Relaxed structures: P-4m2 InGaAs2(100) [zincblende (110)] on P4/nmm LiOH(001)

3 cells of InGaAs2(100) on 6 of LiOH(001), with [011] along [100]; the film is strained by +3.5% and −3.1% in the plane and +0.4% along its normal. The learned potential PET-MAD placed the film on the substrate, for up to three pairs of terminations. DFT then relaxed up to 6 Å on each side of the interface, with the rest of the substrate held and the rest of the film rigid, and the same atoms of each slab alone.

The interface (36 As, 18 Ga, 60 H, 18 In, 60 Li and 60 O atoms), relaxed in r2SCAN+rVV10:
252
Lattice="7.0091 0 0 0 10.5137 0 0 0 60.48" pbc="T T F"
H 0 1.744 7.713
H 3.504 1.744 7.713
H 0 5.248 7.713
H 3.504 5.248 7.713
H 0 8.753 7.713
H 3.504 8.753 7.713
O 0.003 1.748 8.669
O 3.508 1.748 8.669
O 0.003 5.253 8.669
O 3.508 5.253 8.669
O 0.003 8.757 8.669
O 3.508 8.757 8.669
Li 1.754 1.75 9.508
Li 5.258 1.75 9.508
Li 0.002 3.501 9.51
Li 3.506 3.501 9.51
Li 1.754 5.254 9.508
Li 5.258 5.254 9.508
Li 0.002 7.006 9.51
Li 3.506 7.006 9.51
Li 1.754 8.759 9.508
Li 5.258 8.759 9.508
Li 0.002 10.51 9.51
Li 3.506 10.51 9.51
O 1.756 3.502 10.352
O 5.26 3.502 10.352
O 1.756 7.006 10.352
O 5.26 7.006 10.352
O 1.756 10.511 10.352
O 5.26 10.511 10.352
H 1.742 3.493 11.312
H 5.246 3.493 11.312
H 1.742 6.997 11.312
H 5.246 6.997 11.312
H 1.742 10.502 11.312
H 5.246 10.502 11.312
H 3.496 1.746 11.788
H 7.001 1.746 11.788
H 3.496 5.251 11.788
H 7.001 5.251 11.788
H 3.496 8.755 11.788
H 7.001 8.755 11.788
O 0 1.752 12.748
O 3.505 1.752 12.748
O 0 5.257 12.748
O 3.505 5.257 12.748
O 0 8.761 12.748
O 3.505 8.761 12.748
Li 0 0 13.591
Li 3.505 0 13.591
Li 1.752 1.752 13.591
Li 5.257 1.752 13.591
Li 0 3.505 13.591
Li 3.505 3.505 13.591
Li 1.752 5.257 13.591
Li 5.257 5.257 13.591
Li 0 7.009 13.591
Li 3.505 7.009 13.591
Li 1.752 8.761 13.591
Li 5.257 8.761 13.591
O 1.752 0 14.433
O 5.257 0 14.433
O 1.752 3.505 14.433
O 5.257 3.505 14.433
O 1.752 7.009 14.433
O 5.257 7.009 14.433
H 1.752 0 15.397
H 5.257 0 15.397
H 1.752 3.505 15.397
H 5.257 3.505 15.397
H 1.752 7.009 15.397
H 5.257 7.009 15.397
H 0 1.752 15.871
H 3.505 1.752 15.871
H 0 5.257 15.871
H 3.505 5.257 15.871
H 0 8.761 15.871
H 3.505 8.761 15.871
O 0 1.752 16.835
O 3.505 1.752 16.835
O 0 5.257 16.835
O 3.505 5.257 16.835
O 0 8.761 16.835
O 3.505 8.761 16.835
Li 0 0 17.677
Li 3.505 0 17.677
Li 1.752 1.752 17.677
Li 5.257 1.752 17.677
Li 0 3.505 17.677
Li 3.505 3.505 17.677
Li 1.752 5.257 17.677
Li 5.257 5.257 17.677
Li 0 7.009 17.677
Li 3.505 7.009 17.677
Li 1.752 8.761 17.677
Li 5.257 8.761 17.677
O 1.752 0 18.519
O 5.257 0 18.519
O 1.752 3.505 18.519
O 5.257 3.505 18.519
O 1.752 7.009 18.519
O 5.257 7.009 18.519
H 1.752 0 19.483
H 5.257 0 19.483
H 1.752 3.505 19.483
H 5.257 3.505 19.483
H 1.752 7.009 19.483
H 5.257 7.009 19.483
H 0 1.752 19.957
H 3.505 1.752 19.957
H 0 5.257 19.957
H 3.505 5.257 19.957
H 0 8.761 19.957
H 3.505 8.761 19.957
O 0 1.752 20.921
O 3.505 1.752 20.921
O 0 5.257 20.921
O 3.505 5.257 20.921
O 0 8.761 20.921
O 3.505 8.761 20.921
Li 0 0 21.764
Li 3.505 0 21.764
Li 1.752 1.752 21.764
Li 5.257 1.752 21.764
Li 0 3.505 21.764
Li 3.505 3.505 21.764
Li 1.752 5.257 21.764
Li 5.257 5.257 21.764
Li 0 7.009 21.764
Li 3.505 7.009 21.764
Li 1.752 8.761 21.764
Li 5.257 8.761 21.764
O 1.752 0 22.606
O 5.257 0 22.606
O 1.752 3.505 22.606
O 5.257 3.505 22.606
O 1.752 7.009 22.606
O 5.257 7.009 22.606
H 5.239 0.011 23.566
H 1.739 3.521 23.566
H 5.245 3.476 23.566
H 1.738 7.005 23.566
H 5.268 7.024 23.566
H 1.769 10.484 23.566
H 3.376 1.762 24.044
H 6.9 5.22 24.001
H 0.183 1.633 24.073
H 3.683 5.295 24.055
H 3.542 8.656 24.066
H 7.008 8.854 24.08
O 0.082 1.7 25.026
O 3.489 1.738 24.998
O 7.007 5.24 24.956
O 3.59 5.265 25.011
O 3.536 8.72 25.024
O 0.018 8.778 25.037
Li 5.287 1.729 25.732
Li 1.786 5.257 25.684
Li 0.032 3.476 25.795
Li 3.543 3.498 25.841
Li 0.019 6.992 25.78
Li 3.514 10.488 25.796
Li 5.31 5.229 25.925
Li 3.548 6.987 25.922
Li 1.78 8.732 25.867
Li 5.276 8.757 25.886
Li 1.79 1.733 25.972
Li 0.041 10.503 25.954
O 5.294 3.463 26.641
O 1.76 6.967 26.623
O 1.786 3.514 26.653
O 5.315 6.986 26.746
O 5.26 10.511 26.658
O 1.802 10.48 26.763
H 1.699 3.926 27.517
H 5.067 0.234 27.568
H 5.352 3.271 27.581
H 1.643 6.854 27.569
H 5.501 7.105 27.679
H 1.984 10.318 27.692
As 6.133 1.704 29.538
As 3.773 8.724 29.481
As 1.418 5.223 29.577
In 1.462 2.659 30.025
In 3.768 6.181 30.032
In 6.112 9.67 30.048
As 2.992 1.422 31.715
Ga 5.263 2.401 31.715
As 5.304 4.938 31.719
As 0.649 8.438 31.725
Ga 2.932 9.399 31.693
Ga 0.562 5.91 31.754
As 6.294 1.614 33.822
In 1.753 2.456 33.806
As 1.622 5.109 33.832
In 4.083 5.972 33.815
As 3.957 8.622 33.815
In 6.422 9.478 33.814
As 2.967 1.451 35.889
Ga 5.226 2.427 35.888
As 5.304 4.955 35.889
Ga 0.553 5.931 35.888
As 0.631 8.46 35.889
Ga 2.889 9.436 35.888
As 6.294 1.589 37.96
In 1.731 2.448 37.962
As 1.622 5.093 37.96
In 4.068 5.952 37.962
As 3.958 8.598 37.96
In 6.404 9.457 37.962
As 2.967 1.451 40.034
Ga 5.226 2.427 40.032
As 5.304 4.955 40.034
Ga 0.553 5.931 40.032
As 0.631 8.46 40.034
Ga 2.889 9.436 40.032
As 6.294 1.589 42.104
In 1.731 2.448 42.106
As 1.622 5.093 42.104
In 4.068 5.952 42.106
As 3.958 8.598 42.104
In 6.404 9.457 42.106
As 2.967 1.451 44.178
Ga 5.226 2.427 44.176
As 5.304 4.955 44.178
Ga 0.553 5.931 44.176
As 0.631 8.46 44.178
Ga 2.889 9.436 44.176
As 6.294 1.589 46.248
As 1.622 5.093 46.248
As 3.958 8.598 46.248
In 1.731 2.448 46.25
In 4.068 5.952 46.25
In 6.404 9.457 46.25
Ga 5.205 2.429 48.289
Ga 0.532 5.933 48.289
Ga 2.869 9.438 48.289
As 2.936 1.456 48.356
As 5.272 4.961 48.356
As 0.599 8.465 48.356
As 6.302 1.575 50.336
As 1.63 5.08 50.336
As 3.966 8.585 50.336
In 1.75 2.425 50.532
In 4.086 5.929 50.532
In 6.423 9.434 50.532
Ga 4.894 2.647 52.007
Ga 0.221 6.152 52.007
Ga 2.557 9.657 52.007
As 2.842 1.504 52.776
As 5.179 5.009 52.776
As 0.506 8.514 52.776

The strained slab of P-4m2 InGaAs2(100) [zincblende (110)] alone (36 As, 18 Ga and 18 In atoms), relaxed in r2SCAN+rVV10:
72
Lattice="7.0091 0 0 0 10.5137 0 0 0 38.4" pbc="T T F"
As 6.105 1.725 7.563
As 1.433 5.229 7.564
As 3.77 8.734 7.564
In 1.407 2.703 8.174
In 3.744 6.208 8.175
In 6.08 9.713 8.175
As 2.971 1.437 9.804
Ga 5.242 2.409 9.764
As 5.307 4.941 9.804
Ga 0.569 5.913 9.764
As 0.634 8.446 9.804
Ga 2.905 9.418 9.764
As 6.288 1.623 11.881
In 1.746 2.475 11.897
As 1.616 5.127 11.881
In 4.082 5.98 11.897
As 3.952 8.632 11.881
In 6.419 9.485 11.897
As 2.973 1.456 13.961
Ga 5.232 2.432 13.96
As 5.31 4.96 13.961
Ga 0.559 5.936 13.96
As 0.637 8.465 13.961
Ga 2.896 9.441 13.96
As 6.301 1.594 16.032
In 1.737 2.453 16.034
As 1.628 5.098 16.032
In 4.074 5.957 16.034
As 3.964 8.603 16.032
In 6.41 9.462 16.034
As 2.973 1.456 18.105
Ga 5.232 2.432 18.104
As 5.31 4.96 18.105
Ga 0.559 5.936 18.104
As 0.637 8.465 18.105
Ga 2.896 9.441 18.104
As 6.301 1.594 20.176
In 1.737 2.453 20.178
As 1.628 5.098 20.176
In 4.074 5.957 20.178
As 3.964 8.603 20.176
In 6.41 9.462 20.178
As 2.973 1.456 22.249
Ga 5.232 2.432 22.248
As 5.31 4.96 22.249
Ga 0.559 5.936 22.248
As 0.637 8.465 22.249
Ga 2.896 9.441 22.248
As 6.301 1.594 24.32
In 1.737 2.453 24.322
As 1.628 5.098 24.32
In 4.074 5.957 24.322
As 3.964 8.603 24.32
In 6.41 9.462 24.322
As 2.942 1.461 26.428
Ga 5.211 2.434 26.361
As 5.278 4.966 26.428
Ga 0.538 5.938 26.361
As 0.605 8.47 26.428
Ga 2.875 9.443 26.361
As 6.309 1.581 28.408
As 1.636 5.085 28.408
As 3.972 8.59 28.408
In 1.756 2.43 28.604
In 4.092 5.934 28.604
In 6.429 9.439 28.604
Ga 4.9 2.652 30.079
Ga 0.227 6.157 30.079
Ga 2.563 9.662 30.079
As 2.848 1.509 30.848
As 5.185 5.014 30.848
As 0.512 8.518 30.848

The interface (36 As, 18 Ga, 60 H, 18 In, 60 Li and 60 O atoms), relaxed in r2SCAN+rVV10:
252
Lattice="7.0091 0 0 0 10.5137 0 0 0 60.48" pbc="T T F"
H 0 1.744 7.639
H 3.504 1.744 7.639
H 0 5.248 7.639
H 3.504 5.248 7.639
H 0 8.753 7.639
H 3.504 8.753 7.639
O 0.003 1.748 8.595
O 3.508 1.748 8.595
O 0.003 5.253 8.595
O 3.508 5.253 8.595
O 0.003 8.757 8.595
O 3.508 8.757 8.595
Li 1.754 1.75 9.434
Li 5.258 1.75 9.434
Li 0.002 3.501 9.436
Li 3.506 3.501 9.436
Li 1.754 5.254 9.434
Li 5.258 5.254 9.434
Li 0.002 7.006 9.436
Li 3.506 7.006 9.436
Li 1.754 8.759 9.434
Li 5.258 8.759 9.434
Li 0.002 10.51 9.436
Li 3.506 10.51 9.436
O 1.756 3.502 10.278
O 5.26 3.502 10.278
O 1.756 7.006 10.278
O 5.26 7.006 10.278
O 1.756 10.511 10.278
O 5.26 10.511 10.278
H 1.742 3.493 11.238
H 5.246 3.493 11.238
H 1.742 6.997 11.238
H 5.246 6.997 11.238
H 1.742 10.502 11.238
H 5.246 10.502 11.238
H 3.496 1.746 11.714
H 7.001 1.746 11.714
H 3.496 5.251 11.714
H 7.001 5.251 11.714
H 3.496 8.755 11.714
H 7.001 8.755 11.714
O 0 1.752 12.674
O 3.505 1.752 12.674
O 0 5.257 12.674
O 3.505 5.257 12.674
O 0 8.761 12.674
O 3.505 8.761 12.674
Li 0 0 13.516
Li 3.505 0 13.516
Li 1.752 1.752 13.516
Li 5.257 1.752 13.516
Li 0 3.505 13.516
Li 3.505 3.505 13.516
Li 1.752 5.257 13.516
Li 5.257 5.257 13.516
Li 0 7.009 13.516
Li 3.505 7.009 13.516
Li 1.752 8.761 13.516
Li 5.257 8.761 13.516
O 1.752 0 14.359
O 5.257 0 14.359
O 1.752 3.505 14.359
O 5.257 3.505 14.359
O 1.752 7.009 14.359
O 5.257 7.009 14.359
H 1.752 0 15.322
H 5.257 0 15.322
H 1.752 3.505 15.322
H 5.257 3.505 15.322
H 1.752 7.009 15.322
H 5.257 7.009 15.322
H 0 1.752 15.797
H 3.505 1.752 15.797
H 0 5.257 15.797
H 3.505 5.257 15.797
H 0 8.761 15.797
H 3.505 8.761 15.797
O 0 1.752 16.761
O 3.505 1.752 16.761
O 0 5.257 16.761
O 3.505 5.257 16.761
O 0 8.761 16.761
O 3.505 8.761 16.761
Li 0 0 17.603
Li 3.505 0 17.603
Li 1.752 1.752 17.603
Li 5.257 1.752 17.603
Li 0 3.505 17.603
Li 3.505 3.505 17.603
Li 1.752 5.257 17.603
Li 5.257 5.257 17.603
Li 0 7.009 17.603
Li 3.505 7.009 17.603
Li 1.752 8.761 17.603
Li 5.257 8.761 17.603
O 1.752 0 18.445
O 5.257 0 18.445
O 1.752 3.505 18.445
O 5.257 3.505 18.445
O 1.752 7.009 18.445
O 5.257 7.009 18.445
H 1.752 0 19.409
H 5.257 0 19.409
H 1.752 3.505 19.409
H 5.257 3.505 19.409
H 1.752 7.009 19.409
H 5.257 7.009 19.409
H 0 1.752 19.883
H 3.505 1.752 19.883
H 0 5.257 19.883
H 3.505 5.257 19.883
H 0 8.761 19.883
H 3.505 8.761 19.883
O 0 1.752 20.847
O 3.505 1.752 20.847
O 0 5.257 20.847
O 3.505 5.257 20.847
O 0 8.761 20.847
O 3.505 8.761 20.847
Li 0 0 21.689
Li 3.505 0 21.689
Li 1.752 1.752 21.689
Li 5.257 1.752 21.689
Li 0 3.505 21.689
Li 3.505 3.505 21.689
Li 1.752 5.257 21.689
Li 5.257 5.257 21.689
Li 0 7.009 21.689
Li 3.505 7.009 21.689
Li 1.752 8.761 21.689
Li 5.257 8.761 21.689
O 1.752 0 22.532
O 5.257 0 22.532
O 1.752 3.505 22.532
O 5.257 3.505 22.532
O 1.752 7.009 22.532
O 5.257 7.009 22.532
H 5.268 0.006 23.492
H 1.76 3.485 23.492
H 5.245 3.514 23.492
H 1.747 7.023 23.492
H 5.249 6.99 23.492
H 1.742 10.508 23.492
H 3.575 1.668 24.004
H 0.017 1.808 24.003
H 0.15 5.191 23.992
H 3.448 5.245 23.961
H 6.97 8.731 23.959
H 3.641 8.814 23.989
O 0.083 5.226 24.949
O 3.526 5.24 24.919
O 0.027 8.75 24.917
O 3.586 8.775 24.948
O 3.563 1.718 24.963
O 0.039 1.762 24.962
Li 3.542 3.486 25.749
Li 5.305 5.242 25.694
Li 1.801 8.762 25.698
Li 0.041 10.503 25.74
Li 1.802 1.734 25.794
Li 5.304 1.747 25.83
Li 0.058 3.499 25.848
Li 0.05 6.991 25.763
Li 3.557 7.002 25.752
Li 5.316 8.745 25.84
Li 1.81 5.241 25.855
Li 3.565 10.5 25.856
O 5.289 3.51 26.602
O 1.809 7.014 26.589
O 5.301 6.979 26.586
O 1.786 10.495 26.591
O 1.816 3.483 26.664
O 5.33 10.5 26.676
H 5.168 3.669 27.539
H 5.311 6.826 27.533
H 1.814 7.215 27.526
H 1.667 10.416 27.539
H 5.457 0.017 27.626
H 1.92 3.382 27.612
As 3.773 1.76 29.516
As 6.13 5.257 29.567
As 1.413 8.768 29.595
Ga 5.827 2.886 30.307
Ga 1.162 6.391 30.327
Ga 3.481 9.911 30.296
In 2.705 2.675 31.779
In 5.035 6.195 31.796
In 0.343 9.7 31.831
As 0.239 1.834 31.984
As 2.583 5.326 31.99
As 4.896 8.845 31.977
As 3.87 1.709 33.958
Ga 6.141 2.686 34.033
As 6.207 5.215 33.962
Ga 1.469 6.182 34.033
As 1.537 8.711 33.971
Ga 3.803 9.693 34.032
As 0.221 1.845 36.07
In 2.667 2.704 36.072
As 2.558 5.35 36.07
In 5.004 6.209 36.072
As 4.894 8.854 36.07
In 0.331 9.713 36.072
As 3.903 1.707 38.143
Ga 6.162 2.683 38.142
As 6.24 5.212 38.143
Ga 1.489 6.188 38.142
As 1.567 8.716 38.143
Ga 3.825 9.692 38.142
As 0.221 1.845 40.214
In 2.667 2.704 40.216
As 2.558 5.35 40.214
In 5.004 6.209 40.216
As 4.894 8.854 40.214
In 0.331 9.713 40.216
As 3.903 1.707 42.288
Ga 6.162 2.683 42.286
As 6.24 5.212 42.288
Ga 1.489 6.188 42.286
As 1.567 8.716 42.288
Ga 3.825 9.692 42.286
As 0.221 1.845 44.358
In 2.667 2.704 44.36
As 2.558 5.35 44.358
In 5.004 6.209 44.36
As 4.894 8.854 44.358
In 0.331 9.713 44.36
As 3.903 1.707 46.432
Ga 6.162 2.683 46.43
As 6.24 5.212 46.432
Ga 1.489 6.188 46.43
As 1.567 8.716 46.432
Ga 3.825 9.692 46.43
As 0.211 1.878 48.51
In 2.672 2.732 48.488
As 2.547 5.383 48.51
In 5.009 6.236 48.488
As 4.884 8.887 48.51
In 0.336 9.741 48.488
As 3.893 1.69 50.586
Ga 6.155 2.661 50.63
As 6.23 5.194 50.586
Ga 1.482 6.165 50.63
As 1.557 8.699 50.586
Ga 3.819 9.67 50.63
In 2.327 2.961 52.21
In 4.663 6.465 52.21
In 7 9.97 52.21
As 0.018 1.98 52.838
As 2.354 5.485 52.838
As 4.691 8.989 52.838

The strained slab of P-4m2 InGaAs2(100) [zincblende (110)] alone (36 As, 18 Ga and 18 In atoms), relaxed in r2SCAN+rVV10:
72
Lattice="7.0091 0 0 0 10.5137 0 0 0 38.4" pbc="T T F"
As 3.778 1.781 7.558
As 6.114 5.285 7.559
As 1.442 8.79 7.559
Ga 5.825 2.924 8.33
Ga 1.152 6.429 8.33
Ga 3.489 9.934 8.33
In 2.69 2.704 9.802
In 5.027 6.208 9.802
In 0.354 9.713 9.802
As 0.234 1.848 9.995
As 2.57 5.353 9.995
As 4.907 8.857 9.995
As 3.87 1.725 11.967
Ga 6.14 2.7 12.043
As 6.207 5.23 11.968
Ga 1.468 6.204 12.043
As 1.534 8.734 11.968
Ga 3.804 9.709 12.043
As 0.221 1.862 14.078
In 2.667 2.72 14.08
As 2.557 5.366 14.078
In 5.003 6.225 14.08
As 4.894 8.871 14.078
In 0.331 9.73 14.08
As 3.903 1.724 16.152
Ga 6.162 2.7 16.15
As 6.239 5.228 16.152
Ga 1.489 6.204 16.15
As 1.567 8.733 16.152
Ga 3.825 9.709 16.15
As 0.221 1.862 18.222
In 2.667 2.72 18.224
As 2.557 5.366 18.222
In 5.003 6.225 18.224
As 4.894 8.871 18.222
In 0.331 9.73 18.224
As 3.903 1.724 20.296
Ga 6.162 2.7 20.295
As 6.239 5.228 20.296
Ga 1.489 6.204 20.295
As 1.567 8.733 20.296
Ga 3.825 9.709 20.295
As 0.221 1.862 22.367
In 2.667 2.72 22.369
As 2.557 5.366 22.367
In 5.003 6.225 22.369
As 4.894 8.871 22.367
In 0.331 9.73 22.369
As 3.903 1.724 24.44
Ga 6.162 2.7 24.439
As 6.239 5.228 24.44
Ga 1.489 6.204 24.439
As 1.567 8.733 24.44
Ga 3.825 9.709 24.439
As 0.211 1.895 26.519
In 2.672 2.748 26.496
As 2.547 5.399 26.519
In 5.008 6.253 26.496
As 4.884 8.904 26.519
In 0.336 9.757 26.496
As 3.893 1.706 28.594
Ga 6.155 2.677 28.639
As 6.23 5.211 28.594
Ga 1.482 6.182 28.639
As 1.557 8.716 28.594
Ga 3.819 9.686 28.639
In 2.326 2.977 30.218
In 4.663 6.482 30.218
In 6.999 9.986 30.218
As 0.018 1.996 30.847
As 2.354 5.501 30.847
As 4.691 9.006 30.847
